Tetragonal WRuZn from first principles

This crystal was built from VRuZn (P4/nmm; itself a constructed crystal) by replacing V by W.

Method
r2SCAN: meta-GGA DFT (our DFT code), gave the structure
PBEsol: plane-wave DFT (our DFT code), relaxed for itself

Computing times, on virtual CPUs of a shared AMD EPYC server
Method | k-points | One run
r2SCAN (our DFT code) | 13×13×4 | 43 s on 1 CPU
PBEsol (our DFT code) | 13×13×4 | 28 s on 1 CPU
r2SCAN+SOC (our DFT code) | 13×13×4 | 87 s on 1 CPU
mBEEF (VASP) | 13×13×4 | not given
HSE06 (our DFT code) | 11×11×3 | 41 s on 4 CPUs
One run is the wall time to compute the 6-atom cell from scratch, at fixed geometry with those k-points, plus any analysis of its bands, orbitals and charges, which differs between methods.

The plasma energy is the unscreened one, from the bands' slopes on the Fermi surface, which was sampled on a fine grid of its own, and not on the k-mesh. It is not the plasmon's energy, which is shifted by transitions between bands. Among metals that have been measured, Drude fits to optical data mostly come within 10% of such values for simple and noble metals. They are up to about 40% lower for transition metals and their compounds, and lower still for strongly correlated ones. The mean over directions is a root mean square, and can be far from the value in any one direction: here the values in the basal plane and along c differ by a factor of up to 2.6. Spin-orbit coupling can matter with W: in tests on metals with 5d elements, it lowered the plasma energy by 5% typically and 17% at most. The resistivity is only the part that phonons cause in a perfect, ordered crystal, by the Boltzmann equation with harmonic phonons and no thermal expansion. In tests, half of 74 compounds measured 1.1 to 2 times r2SCAN's value, or 1.2 to 2.1 times PBEsol's, in part from their defects. A quarter measured more, carbides often several times as much, and a few about a third less than was computed. Spin-orbit coupling is left out, and can matter with W: in tests with Ta, W, Re, Ir and Pt, leaving it out put the resistivity 4 to 36% low. The mean over directions is the inverse of the mean conductivity, and is near a polycrystal's value.

Structure
The crystal is tetragonal (P4/nmm). Its primitive cell in extended XYZ format, in Å:
6
Lattice="3.1056 0 0 0 3.1056 0 0 0 8.9627" pbc="T T T"
W 1.553 0 0.834
W 0 1.553 8.129
Zn 1.553 0 3.811
Zn 0 1.553 5.151
Ru 1.553 0 6.713
Ru 0 1.553 2.25

Stability
At 0 K, r2SCAN finds no imaginary vibration in a supercell of 192 atoms.

Properties
Property | Method and value
Formation energy (eV/atom) | r2SCAN gives −0.074, PBEsol gives −0.043
Volume per atom (Å³) | r2SCAN gives 14.41, PBEsol gives 14.22
Resistivity from phonons at 300 K (mean over directions), in μΩ cm | r2SCAN gives 28.1, PBEsol gives 31.7
Drude plasma energy (mean over directions), in eV | r2SCAN gives 3.28, PBEsol gives 3.13

It has no band gap in r2SCAN, and the states at the Fermi level are mainly W d and Ru d. It has none in HSE06 either.